Relaxed structures from a DFT study of these cases:
- the reaction [C6H5N]H* + Ru(EtCp)2 → [C6H5N]Ru(EtCp)* + EtCpH (Ru(EtCp)2 = bis(ethylcyclopentadienyl)ruthenium) at a full inhibitor layer of aniline (bound by aniline + OH* → C6H6N* + H2O; 2.7 per nm²) on amorphous TiO2 with 4.1 OH per nm²
- the reaction O-H* + Ru(EtCp)2 → O-Ru(EtCp)* + EtCpH (Ru(EtCp)2 = bis(ethylcyclopentadienyl)ruthenium) at a full inhibitor layer of aniline (bound by aniline + OH* → C6H6N* + H2O; 2.7 per nm²) on amorphous TiO2 with 4.1 OH per nm²
- bis(ethylcyclopentadienyl)ruthenium adsorbed on a full inhibitor layer of aniline (bound by aniline + OH* → C6H6N* + H2O; 2.7 per nm²) on amorphous TiO2 with 4.1 OH per nm²
- bis(ethylcyclopentadienyl)ruthenium adsorbed on a full inhibitor layer of aniline (bound by aniline + OH* → C6H6N* + H2O; 2.7 per nm²), less one molecule per cell, on amorphous TiO2 with 4.1 OH per nm²
- the reaction O-H* + Ru(EtCp)2 → O-Ru(EtCp)* + EtCpH (Ru(EtCp)2 = bis(ethylcyclopentadienyl)ruthenium) at a full inhibitor layer of aniline (bound by aniline + OH* → C6H6N* + H2O; 2.7 per nm²), less one molecule per cell, on amorphous TiO2 with 4.1 OH per nm²
- the reaction [C6H5N]H* + Ru(EtCp)2 → [C6H5N]Ru(EtCp)* + EtCpH (Ru(EtCp)2 = bis(ethylcyclopentadienyl)ruthenium) at a full inhibitor layer of aniline (bound by aniline + OH* → C6H6N* + H2O; 2.7 per nm²), less one molecule per cell, on amorphous TiO2 with 4.1 OH per nm²

They can include metastable forms and reference structures, such as a clean host or a free molecule. Learned potentials proposed many of the starting structures, and made any amorphous part.

A slab (C32H39N3O72RuTi36), relaxed in r2SCAN+rVV10 with the first 47 atoms held:
183
Lattice="13 0 0 -6.5 11.2583 0 0 0 32.5" pbc="T T F"
O 7.145 3.862 6
O -3.152 5.491 6.403
O 4.19 3.112 6.476
O 3.922 0.177 6.751
Ti 8.773 4.061 6.781
O -2.293 8.465 6.923
O 9.6 2.466 7.042
Ti 5.65 3.967 7.07
Ti -2.344 6.75 7.476
Ti 3.905 1.723 7.724
O 5.365 5.664 7.66
Ti -2.189 10.043 7.885
O -0.652 6.258 7.987
Ti 9.406 1.253 8.396
O 8.118 4.448 8.43
O 4.618 8.38 8.356
O 4.009 11.092 8.418
O 5.609 2.754 8.466
O 7.615 0.843 8.588
O 2.293 1.978 8.579
O -0.467 9.516 8.633
O -3.709 9.711 8.83
Ti 5.281 6.845 9.042
O 4.681 0.531 9.054
O -3.212 6.684 9.059
O 7.301 7.459 9.077
O 1.489 4.777 9.332
O 6.505 10.214 9.358
Ti 4.756 9.804 9.48
Ti 6.247 1.338 9.596
Ti 8.244 5.801 9.605
Ti 0.101 5.889 9.558
Ti -5.105 9.102 9.731
O 9.809 2.031 9.945
O 3.756 6.204 9.909
Ti 1.299 1.832 10.098
Ti 0.307 9.35 10.187
O 2.165 9.78 10.227
O -0.526 1.768 10.281
O 6.402 5.481 10.282
O 0.693 7.411 10.531
Ti 2.87 4.807 10.566
O -1.097 5.112 10.661
O 4.293 3.589 10.766
O 5.373 8.192 10.752
O -0.17 11.157 10.923
O 1.778 0.325 10.963
O 6.785 2.556 11.134
Ti 10.982 1.437 11.202
O 8.895 5.036 11.158
O -1.385 8.973 11.246
O 1.811 3.09 11.325
O 4.394 10.744 11.261
Ti 5.818 4.226 11.431
O -4.38 8.8 11.436
Ti -2.454 4.96 11.832
Ti 2.661 10.174 11.956
O 1.947 5.507 12.105
O 8.797 0.764 12.178
O 10.688 3.06 12.161
O 4.655 5.582 12.311
Ti 1.513 7.302 12.282
O 3.116 8.124 12.287
Ti -2.798 8.606 12.32
Ti 5.046 7.507 12.351
O 0.927 9.358 12.442
O -2.456 6.775 12.509
Ti -0.714 10.471 12.639
Ti 2.151 0.068 12.722
O -2.67 10.66 12.703
Ti 7.505 1.879 12.8
O 6.773 6.937 12.997
O 11.926 1.202 13.142
Ti 1.846 3.412 13.192
O 6.23 3.876 13.372
O 6.337 0.713 13.523
O 2.14 1.654 13.542
O 5.479 8.952 13.463
O -5.579 10.342 13.65
O -2.19 4.776 13.779
Ti -1.48 3.02 13.897
O 0.241 3.684 13.94
O 0.511 6.896 13.872
O -1.261 9.117 13.906
O 3.487 10.378 13.867
Ti 5.445 10.799 13.908
H 0.258 5.964 13.974
Ti 7.286 8.31 14.019
Ti 4.668 5.015 14.114
O -3.819 8.156 14.052
O 8.364 2.668 14.24
O 3.197 4.009 14.26
Ti -2.937 6.452 14.407
O 4.121 6.746 14.498
Ti 7.358 4.257 15.027
O 8.593 5.556 15.037
Ti -0.406 8.269 15.232
O 1.349 8.922 15.345
H 0.964 1.594 15.388
O 10.781 2.51 15.45
O -1.652 6.878 15.549
Ti 2.799 9.91 15.494
O 5.837 5.171 15.576
O 6.689 7.917 15.69
N 5.63 10.978 15.784
Ti 4.981 7.302 16.034
Ti 9.123 2.077 16.1
H -3.27 9.316 16.082
O 8.849 0.299 16.163
H 5.294 10.113 16.22
C 0.626 1.524 16.413
O 4.015 8.827 16.36
O 7.697 3.265 16.543
C 12.675 0.558 16.749
H 4.622 1.775 16.886
N -0.777 9.136 16.938
H 1.906 3.092 17.103
H 2.088 7.094 17.053
C -3.18 9.308 17.162
H 7.72 6.561 17.332
H 7.056 0.843 17.421
C 1.168 2.348 17.386
H -2.733 5.694 17.384
H 0.066 9.354 17.459
H -5.28 9.485 17.492
C 5.263 2.056 17.713
N 4.563 6.414 17.7
C -1.903 9.225 17.738
O 9.594 2.346 17.941
H 5.291 5.775 18.008
C -4.306 9.416 17.962
C 12.295 0.418 18.093
C 2.212 6.848 18.103
C 6.396 1.221 18.204
H 10.522 2.378 18.204
C 9.549 5.616 18.188
C 8.206 6.088 18.174
H 4.4 3.926 18.357
H 5.065 10.919 18.363
C 5.164 3.168 18.459
Ru 8.218 3.945 18.549
C 3.482 6.457 18.563
H 0.153 7.169 18.578
H 5.986 0.32 18.684
C 0.788 2.212 18.718
C 1.127 6.888 18.965
C -0.144 1.236 19.064
H -1.372 4.04 19.064
C -1.801 9.253 19.14
C 7.041 2.054 19.297
C -4.197 9.44 19.349
C 7.629 5.826 19.446
H 1.226 2.85 19.477
C 6.246 3.2 19.452
C 9.801 5.041 19.482
H -0.819 9.189 19.601
H 6.634 6.107 19.753
C -1.881 4.498 19.919
C 3.605 6.082 19.912
C -2.936 9.358 19.931
H 8.889 1.254 20.031
H -5.083 9.532 19.965
H -0.433 1.103 20.1
H -1.255 5.359 20.18
C 8.612 5.174 20.265
H 4.568 5.755 20.286
C 1.273 6.551 20.308
H 7.481 0.3 20.384
C 7.845 1.335 20.351
H 6.169 3.762 20.375
H 10.476 2.646 20.848
C 2.517 6.137 20.769
H 0.429 6.606 20.985
H -2.833 9.379 21.01
C -1.935 3.532 21.092
H 8.497 4.899 21.301
H -0.93 3.21 21.366
C 7.762 1.915 21.755
H 8.131 2.939 21.786
H 2.646 5.857 21.809
H 10.617 3.999 21.972
H 6.731 1.918 22.117
H 8.363 1.326 22.45

A slab (C25H29N3O72RuTi36), relaxed in r2SCAN+rVV10 with the first 47 atoms held:
166
Lattice="13 0 0 -6.5 11.2583 0 0 0 32.5" pbc="T T F"
O 7.145 3.862 6
O -3.152 5.491 6.403
O 4.19 3.112 6.476
O 3.922 0.177 6.751
Ti 8.773 4.061 6.781
O -2.293 8.465 6.923
O 9.6 2.466 7.042
Ti 5.65 3.967 7.07
Ti -2.344 6.75 7.476
Ti 3.905 1.723 7.724
O 5.365 5.664 7.66
Ti -2.189 10.043 7.885
O -0.652 6.258 7.987
Ti 9.406 1.253 8.396
O 8.118 4.448 8.43
O 4.618 8.38 8.356
O 4.009 11.092 8.418
O 5.609 2.754 8.466
O 7.615 0.843 8.588
O 2.293 1.978 8.579
O -0.467 9.516 8.633
O -3.709 9.711 8.83
Ti 5.281 6.845 9.042
O 4.681 0.531 9.054
O -3.212 6.684 9.059
O 7.301 7.459 9.077
O 1.489 4.777 9.332
O 6.505 10.214 9.358
Ti 4.756 9.804 9.48
Ti 6.247 1.338 9.596
Ti 8.244 5.801 9.605
Ti 0.101 5.889 9.558
Ti -5.105 9.102 9.731
O 9.809 2.031 9.945
O 3.756 6.204 9.909
Ti 1.299 1.832 10.098
Ti 0.307 9.35 10.187
O 2.165 9.78 10.227
O -0.526 1.768 10.281
O 6.402 5.481 10.282
O 0.693 7.411 10.531
Ti 2.87 4.807 10.566
O -1.097 5.112 10.661
O 4.293 3.589 10.766
O 5.373 8.192 10.752
O -0.17 11.157 10.923
O 1.778 0.325 10.963
O 6.784 2.552 11.129
Ti 10.984 1.434 11.199
O 8.901 5.042 11.16
O -1.387 8.977 11.247
O 1.811 3.089 11.327
O 4.386 10.745 11.262
Ti 5.822 4.226 11.426
O -4.38 8.792 11.432
Ti -2.45 4.963 11.837
Ti 2.655 10.175 11.96
O 1.951 5.512 12.104
O 8.785 0.766 12.19
O 10.688 3.059 12.162
O 4.664 5.582 12.308
Ti 1.515 7.304 12.285
O 3.117 8.133 12.298
Ti -2.805 8.606 12.321
Ti 5.046 7.51 12.354
O 0.926 9.36 12.441
O -2.439 6.776 12.515
Ti -0.723 10.465 12.635
Ti 2.144 0.065 12.726
O -2.68 10.652 12.705
Ti 7.486 1.879 12.803
O 6.768 6.945 12.998
O 11.946 1.195 13.125
Ti 1.856 3.404 13.192
O 6.268 3.882 13.358
O 6.313 0.721 13.511
O 5.474 8.962 13.465
O 2.137 1.648 13.552
O -5.576 10.334 13.66
O -2.181 4.773 13.788
Ti -1.465 3.015 13.883
O 0.255 3.686 13.942
O 0.527 6.911 13.879
O -1.254 9.117 13.906
O 3.481 10.401 13.893
Ti 5.446 10.802 13.914
H 0.285 5.978 13.995
O -3.82 8.154 14.048
Ti 7.276 8.303 14.039
Ti 4.69 5.006 14.109
O 3.217 4.007 14.244
O 8.332 2.63 14.289
Ti -2.918 6.46 14.408
O 4.163 6.743 14.5
Ti 7.386 4.26 15.038
O 8.58 5.583 14.991
Ti -0.395 8.295 15.248
H 0.939 1.598 15.423
O 10.781 2.443 15.4
O 1.366 8.948 15.361
Ti 2.81 9.933 15.528
O 5.838 5.095 15.586
O -1.646 6.907 15.56
O 6.652 7.904 15.695
N 5.628 10.958 15.796
H -3.255 9.326 15.984
Ti 9.132 2.06 16.093
Ti 4.936 7.3 16.074
H 5.337 10.08 16.234
O 8.851 0.291 16.272
C 0.55 1.56 16.432
O 3.996 8.816 16.423
O 7.774 3.314 16.6
C 12.613 0.578 16.76
N -0.779 9.233 16.904
H 1.735 3.203 17.12
C -3.183 9.453 17.058
H -5.288 9.647 17.333
C 1.009 2.445 17.394
H 0.057 9.497 17.415
H 7.63 6.838 17.46
H 5.111 5.389 17.602
N 4.539 6.229 17.64
H -2.71 6.499 17.628
C -1.917 9.441 17.661
C -4.322 9.649 17.822
O 9.689 2.495 17.905
C 12.18 0.468 18.09
H 10.594 2.326 18.204
H 2.594 7.979 18.171
Ru 8.659 4.27 18.258
C -3.437 6.153 18.35
C 8.144 6.336 18.266
H 4.969 10.95 18.356
C 0.561 2.352 18.709
C 3.612 6.154 18.664
C 2.626 7.136 18.85
C -1.837 9.65 19.049
C -0.343 1.349 19.052
H -1.147 4.8 19.163
C -4.236 9.842 19.196
H 4.37 4.278 19.404
C 7.558 5.692 19.388
H 0.931 3.042 19.457
C 3.627 5.058 19.545
H -0.862 9.656 19.526
C -3.129 5.436 19.558
H 6.504 5.638 19.614
C -2.984 9.845 19.802
H -5.133 9.995 19.784
C 1.706 7.024 19.88
C -1.753 5.094 20.027
H 0.948 7.791 19.998
H -0.675 1.245 20.079
C 8.624 5.132 20.184
H -1.286 6.009 20.412
C 2.708 4.962 20.579
H 10.766 3.11 20.752
C 1.74 5.944 20.758
H -2.898 10.001 20.872
C -1.718 4.01 21.094
H 8.493 4.558 21.089
H 2.752 4.111 21.25
H -0.689 3.74 21.338
H 1.024 5.87 21.568
H -2.202 4.343 22.014

A slab (C18H21N3O72Ti36), relaxed in r2SCAN+rVV10 with the first 47 atoms held:
150
Lattice="13 0 0 -6.5 11.2583 0 0 0 30" pbc="T T F"
O 7.145 3.862 6
O -3.152 5.491 6.403
O 4.19 3.112 6.476
O 3.922 0.177 6.751
Ti 8.773 4.061 6.781
O -2.293 8.465 6.923
O 9.6 2.466 7.042
Ti 5.65 3.967 7.07
Ti -2.344 6.75 7.475
Ti 3.905 1.723 7.724
O 5.365 5.664 7.66
Ti -2.189 10.043 7.885
O -0.652 6.258 7.987
Ti 9.406 1.253 8.396
O 8.118 4.448 8.43
O 4.618 8.38 8.356
O 4.009 11.092 8.418
O 5.609 2.754 8.466
O 7.615 0.843 8.588
O 2.293 1.978 8.579
O -0.467 9.516 8.633
O -3.709 9.711 8.83
Ti 5.281 6.845 9.042
O 4.681 0.531 9.054
O -3.212 6.684 9.059
O 7.301 7.459 9.077
O 1.489 4.777 9.332
O 6.505 10.214 9.357
Ti 4.756 9.804 9.48
Ti 6.247 1.338 9.596
Ti 8.244 5.801 9.605
Ti 0.101 5.889 9.558
Ti -5.105 9.102 9.731
O 9.809 2.031 9.945
O 3.756 6.204 9.909
Ti 1.299 1.832 10.098
Ti 0.307 9.35 10.187
O 2.165 9.78 10.227
O -0.526 1.768 10.281
O 6.402 5.481 10.282
O 0.693 7.411 10.531
Ti 2.87 4.807 10.566
O -1.097 5.112 10.661
O 4.293 3.589 10.766
O 5.373 8.192 10.752
O -0.17 11.157 10.923
O 1.778 0.325 10.963
O 6.782 2.568 11.076
Ti 10.989 1.422 11.198
O 8.901 5.038 11.156
O 1.806 3.083 11.34
O -1.394 8.988 11.251
O 4.377 10.732 11.267
Ti 5.805 4.26 11.444
O -4.386 8.763 11.43
Ti -2.454 4.956 11.838
Ti 2.667 10.125 11.963
O 10.695 3.05 12.148
O 1.959 5.521 12.096
O 8.762 0.716 12.182
O 4.676 5.592 12.347
Ti 1.511 7.295 12.291
Ti -2.827 8.575 12.331
Ti 5.069 7.515 12.37
O 3.119 8.145 12.351
O 0.92 9.362 12.431
O -2.443 6.765 12.526
Ti -0.762 10.439 12.595
Ti 2.138 0.076 12.73
Ti 7.45 1.846 12.688
O -2.697 10.624 12.725
O 6.791 6.978 12.979
O 11.93 1.176 13.124
Ti 1.85 3.382 13.213
O 6.302 3.887 13.326
O 6.231 0.746 13.462
O 5.452 8.973 13.496
O 2.125 1.637 13.585
O -5.589 10.332 13.617
O -2.213 4.758 13.786
O 0.48 6.876 13.831
Ti -1.481 3.002 13.877
O 0.236 3.687 13.94
H 0.22 5.945 13.936
O -1.218 9.106 13.901
Ti 7.308 8.342 14.016
Ti 5.432 10.812 13.985
O 8.357 2.627 14.125
O -3.787 8.17 14.062
O 3.502 10.481 14.061
O 3.231 4.002 14.225
Ti 4.746 4.946 14.166
Ti -2.926 6.443 14.441
O 4.282 6.675 14.616
H 7.08 0.33 14.946
O 8.545 5.582 15.026
Ti 7.456 4.174 15.071
Ti -0.376 8.289 15.237
O 1.435 8.798 15.336
O 10.732 2.436 15.378
O 7.871 0.309 15.515
O -1.643 6.888 15.561
O 5.848 4.787 15.666
O 6.737 7.991 15.684
Ti 2.702 10.003 15.658
Ti 9.015 1.854 15.796
N 5.931 11.038 15.836
H 0.013 2.366 16.111
Ti 5.01 7.456 16.103
H 5.743 10.111 16.225
O 4.069 8.959 16.378
C 0.561 0.325 16.471
C 0.759 1.706 16.528
O 8.08 3.169 16.535
H -1.63 10.031 16.588
N -0.785 9.478 16.711
O 9.815 0.349 16.807
H 10.792 0.359 16.813
H -5.148 9.666 17.057
C -5.003 10.74 17.091
C 1.874 2.234 17.161
H 2.008 3.309 17.189
C 2.599 0.02 17.742
C 0.003 9.954 17.743
C 2.799 1.397 17.773
H 4.927 5.539 17.756
N 4.952 6.554 17.79
H 5.535 0.61 17.861
H 1.19 8.156 17.903
H -3.205 10.614 18.243
H 3.654 1.814 18.291
C 1.054 9.172 18.256
C -0.184 11.24 18.276
H 5.8 8.938 18.584
C 4.843 7.07 19.075
C 7.147 0.463 19.274
C 1.878 9.663 19.262
C 5.32 8.357 19.365
H 2.673 9.036 19.646
H 6.994 1.467 19.653
C 1.683 10.938 19.776
H 3.889 5.33 19.903
C 4.265 6.326 20.113
H 8.833 0.061 20.553
C 5.204 8.883 20.641
H 5.58 9.88 20.84
C 4.157 6.858 21.389
C 4.62 8.141 21.663
H 3.703 6.266 22.175
H 4.535 8.552 22.661

A slab (C18H21N3O72Ti36), relaxed in r2SCAN+rVV10 with the first 47 atoms held:
150
Lattice="13 0 0 -6.5 11.2583 0 0 0 30" pbc="T T F"
O 7.145 3.862 6
O -3.152 5.491 6.403
O 4.19 3.112 6.476
O 3.922 0.177 6.751
Ti 8.773 4.061 6.781
O -2.293 8.465 6.923
O 9.6 2.466 7.042
Ti 5.65 3.967 7.07
Ti -2.344 6.75 7.475
Ti 3.905 1.723 7.724
O 5.365 5.664 7.66
Ti -2.189 10.043 7.885
O -0.652 6.258 7.987
Ti 9.406 1.253 8.396
O 8.118 4.448 8.43
O 4.618 8.38 8.356
O 4.009 11.092 8.418
O 5.609 2.754 8.466
O 7.615 0.843 8.588
O 2.293 1.978 8.579
O -0.467 9.516 8.633
O -3.709 9.711 8.83
Ti 5.281 6.845 9.042
O 4.681 0.531 9.054
O -3.212 6.684 9.059
O 7.301 7.459 9.077
O 1.489 4.777 9.332
O 6.505 10.214 9.357
Ti 4.756 9.804 9.48
Ti 6.247 1.338 9.596
Ti 8.244 5.801 9.605
Ti 0.101 5.889 9.558
Ti -5.105 9.102 9.731
O 9.809 2.031 9.945
O 3.756 6.204 9.909
Ti 1.299 1.832 10.098
Ti 0.307 9.35 10.187
O 2.165 9.78 10.227
O -0.526 1.768 10.281
O 6.402 5.481 10.282
O 0.693 7.411 10.531
Ti 2.87 4.807 10.566
O -1.097 5.112 10.661
O 4.293 3.589 10.766
O 5.373 8.192 10.752
O -0.17 11.157 10.923
O 1.778 0.325 10.963
O 6.789 2.581 11.06
Ti 10.99 1.423 11.197
O 8.902 5.036 11.155
O 1.804 3.093 11.322
O -1.361 8.977 11.342
O 4.39 10.73 11.274
Ti 5.806 4.261 11.443
O -4.412 8.712 11.415
Ti -2.454 4.942 11.835
Ti 2.668 10.141 11.966
O 1.957 5.511 12.109
O 8.771 0.723 12.169
O 10.699 3.042 12.154
Ti 1.52 7.308 12.298
O 3.131 8.134 12.35
Ti -2.886 8.561 12.315
O 4.686 5.603 12.353
Ti 5.084 7.519 12.377
O 0.94 9.351 12.439
O -2.433 6.762 12.52
Ti -0.749 10.414 12.641
Ti 2.164 0.101 12.733
Ti 7.455 1.865 12.673
O -2.701 10.555 12.761
O 6.81 6.991 12.999
O 11.963 1.198 13.118
Ti 1.857 3.447 13.186
O 6.32 3.896 13.312
O 6.233 0.783 13.431
O 2.171 1.686 13.546
O 5.473 8.973 13.513
O -5.556 10.346 13.599
O -2.238 4.735 13.782
Ti -1.474 3.001 13.893
O 0.243 3.7 13.926
O 0.514 6.913 13.871
H 0.233 5.988 13.971
O -3.762 8.197 14.048
O 3.503 10.479 14.022
Ti 5.458 10.824 13.952
O 8.367 2.623 14.128
Ti 7.306 8.348 14.054
O 3.222 4.047 14.235
Ti 4.751 4.971 14.177
O -1.03 9.334 14.173
Ti -2.928 6.435 14.414
O 4.32 6.703 14.627
H 7.122 0.344 14.882
Ti 7.472 4.178 15.046
O 8.523 5.606 15.013
H 0.888 1.858 15.393
O 10.745 2.407 15.392
Ti -0.299 8.262 15.361
O 1.515 8.829 15.4
O 7.872 0.32 15.508
O -1.623 6.852 15.477
Ti 2.732 10.059 15.637
O 5.86 4.74 15.66
O 6.731 7.977 15.715
Ti 9.021 1.878 15.809
N 5.843 11.003 15.792
Ti 4.99 7.496 16.147
H 5.466 10.149 16.215
C 0.701 1.649 16.435
O 8.116 3.203 16.535
O 4.051 8.986 16.47
C -0.064 0.527 16.767
O 9.678 0.363 16.936
H 1.83 3.318 17.138
N -0.833 8.924 17.095
H -1.67 9.487 17.199
H 10.57 0.434 17.302
C 1.243 2.452 17.422
H 5.27 5.512 17.512
H 1.33 7.493 17.531
N 4.846 6.416 17.716
C -0.731 7.905 18.031
C 12.761 0.208 18.126
C 0.46 7.159 18.089
H 5.709 10.571 18.4
C 1.045 2.149 18.767
C -1.809 7.517 18.842
H -2.734 8.082 18.799
H 1.479 5.484 18.944
C 0.547 6.035 18.901
H 3.707 8.52 18.89
C 4.263 6.446 18.974
C 0.31 1.019 19.111
H 4.672 4.371 19.374
H 1.471 2.781 19.537
C 3.692 7.618 19.49
C -0.532 5.646 19.682
C -1.704 6.403 19.656
C 4.227 5.283 19.76
H 0.164 0.76 20.152
H -0.461 4.772 20.317
H -2.55 6.11 20.266
C 3.099 7.617 20.742
C 3.634 5.295 21.014
H 2.65 8.53 21.115
C 3.062 6.46 21.513
H 3.621 4.386 21.604
H 2.593 6.466 22.489

A slab (C32H39N3O72RuTi36), relaxed in r2SCAN+rVV10 with the first 47 atoms held:
183
Lattice="13 0 0 -6.5 11.2583 0 0 0 32.5" pbc="T T F"
O 7.145 3.862 6
O -3.152 5.491 6.403
O 4.19 3.112 6.476
O 3.922 0.177 6.751
Ti 8.773 4.061 6.781
O -2.293 8.465 6.923
O 9.6 2.466 7.042
Ti 5.65 3.967 7.07
Ti -2.344 6.75 7.476
Ti 3.905 1.723 7.724
O 5.365 5.664 7.66
Ti -2.189 10.043 7.885
O -0.652 6.258 7.987
Ti 9.406 1.253 8.396
O 8.118 4.448 8.43
O 4.618 8.38 8.356
O 4.009 11.092 8.418
O 5.609 2.754 8.466
O 7.615 0.843 8.588
O 2.293 1.978 8.579
O -0.467 9.516 8.633
O -3.709 9.711 8.83
Ti 5.281 6.845 9.042
O 4.681 0.531 9.054
O -3.212 6.684 9.059
O 7.301 7.459 9.077
O 1.489 4.777 9.332
O 6.505 10.214 9.358
Ti 4.756 9.804 9.48
Ti 6.247 1.338 9.596
Ti 8.244 5.801 9.605
Ti 0.101 5.889 9.558
Ti -5.105 9.102 9.731
O 9.809 2.031 9.945
O 3.756 6.204 9.909
Ti 1.299 1.832 10.098
Ti 0.307 9.35 10.187
O 2.165 9.78 10.227
O -0.526 1.768 10.281
O 6.402 5.481 10.282
O 0.693 7.411 10.531
Ti 2.87 4.807 10.566
O -1.097 5.112 10.661
O 4.293 3.589 10.766
O 5.373 8.192 10.752
O -0.17 11.157 10.923
O 1.778 0.325 10.963
O 6.793 2.592 11.058
Ti 10.988 1.417 11.193
O 8.903 5.034 11.154
O 1.808 3.091 11.323
O 4.399 10.726 11.271
Ti 5.803 4.263 11.443
O -4.439 8.698 11.416
O -1.345 8.968 11.371
Ti -2.45 4.937 11.831
Ti 2.673 10.125 11.964
O 1.951 5.504 12.116
O 8.788 0.713 12.166
O 10.708 3.039 12.154
Ti 1.504 7.306 12.321
Ti -2.896 8.548 12.288
O 4.665 5.596 12.351
Ti 5.068 7.511 12.363
O 3.131 8.122 12.352
O 0.956 9.344 12.447
O -2.425 6.756 12.507
Ti 7.459 1.842 12.648
Ti 2.179 0.098 12.731
Ti -0.736 10.379 12.7
O -2.708 10.515 12.778
O 6.8 6.963 12.981
O 11.976 1.193 13.114
Ti 1.876 3.449 13.184
O 6.304 3.914 13.324
O 6.227 0.802 13.426
O 2.205 1.685 13.542
O 5.49 8.967 13.481
O -5.549 10.346 13.591
O -2.201 4.742 13.78
Ti -1.45 3.004 13.881
O 0.269 3.684 13.934
O 0.531 6.966 13.909
Ti 5.472 10.817 13.932
H 0.24 6.046 14.021
O -3.755 8.186 14.021
Ti 7.314 8.332 14.004
O 3.529 10.461 14.003
O 8.377 2.648 14.085
Ti 4.75 4.974 14.175
O 3.231 4.041 14.258
O -0.94 9.458 14.278
Ti -2.912 6.434 14.403
O 4.307 6.709 14.627
H 7.131 0.331 14.861
Ti 7.463 4.188 15.029
O 8.538 5.594 15.014
H 0.938 1.811 15.355
O 10.764 2.423 15.381
O 7.903 0.322 15.459
O -1.653 6.892 15.491
Ti -0.319 8.322 15.548
O 1.54 8.846 15.511
H -1.981 11.157 15.536
Ti 2.764 10.058 15.634
Ti 9.033 1.89 15.739
O 5.862 4.773 15.67
O 6.744 7.958 15.666
N 5.855 10.998 15.783
Ti 5.016 7.485 16.126
H 5.471 10.154 16.218
C 0.687 1.668 16.395
H -4.402 10.072 16.353
O 8.097 3.175 16.509
H -3.072 8.911 16.48
O 4.104 8.986 16.468
C -2.443 11.006 16.501
C -0.103 0.568 16.746
C -3.415 9.888 16.813
O 9.702 0.389 16.898
H 1.774 3.379 17.062
H 10.597 0.491 17.252
N -0.74 8.806 17.284
H 4.274 1.772 17.391
C 1.173 2.527 17.362
C 3.937 0.749 17.474
H 5.254 5.509 17.567
N 4.896 6.446 17.743
H 1.574 7.522 17.742
H 8.152 7.61 17.905
H 7.746 0.943 18.011
C -0.564 7.638 18.03
C 12.643 0.331 18.11
H 6.989 8.901 18.109
C 0.705 7.047 18.186
C -3.455 10.045 18.324
H -2.653 7.381 18.414
Ru -1.232 10.571 18.409
H 5.566 10.717 18.407
C 3.308 0.148 18.611
C -1.669 6.982 18.607
C 7.724 8.294 18.64
C 0.908 2.295 18.709
C 7.186 0.43 18.767
H 3.996 8.701 18.825
H 1.546 9.637 18.751
C 0.862 5.901 18.965
C 4.476 6.619 19.046
C 0.146 1.193 19.076
H 1.857 5.494 19.107
C 0.855 10.348 19.182
C -4.213 9.17 19.29
C -1.504 5.856 19.385
H 7.197 7.703 19.39
H 3.056 0.652 19.533
C 6.124 0.973 19.546
H 5.736 1.978 19.468
H 1.313 2.956 19.463
C 4.014 7.861 19.51
H 4.865 4.581 19.612
C -0.231 5.322 19.59
H -2.371 5.382 19.833
H -3.525 8.526 19.842
C 4.499 5.545 19.953
H -4.68 9.815 20.044
H -0.056 0.993 20.123
H -0.11 4.454 20.224
C -0.056 10.043 20.256
H 0.135 7.94 20.512
C -0.824 11.225 20.458
C 3.579 8.01 20.816
C -0.042 8.825 21.123
H 3.226 8.981 21.146
H 4.892 0.081 21.191
C 4.059 5.704 21.259
H -2.182 8.596 21.342
C 3.59 6.936 21.702
H 0.832 8.901 21.782
H 4.085 4.858 21.936
C -1.292 8.642 21.969
H -1.233 7.712 22.535
H 3.245 7.059 22.721
H -1.422 9.459 22.684
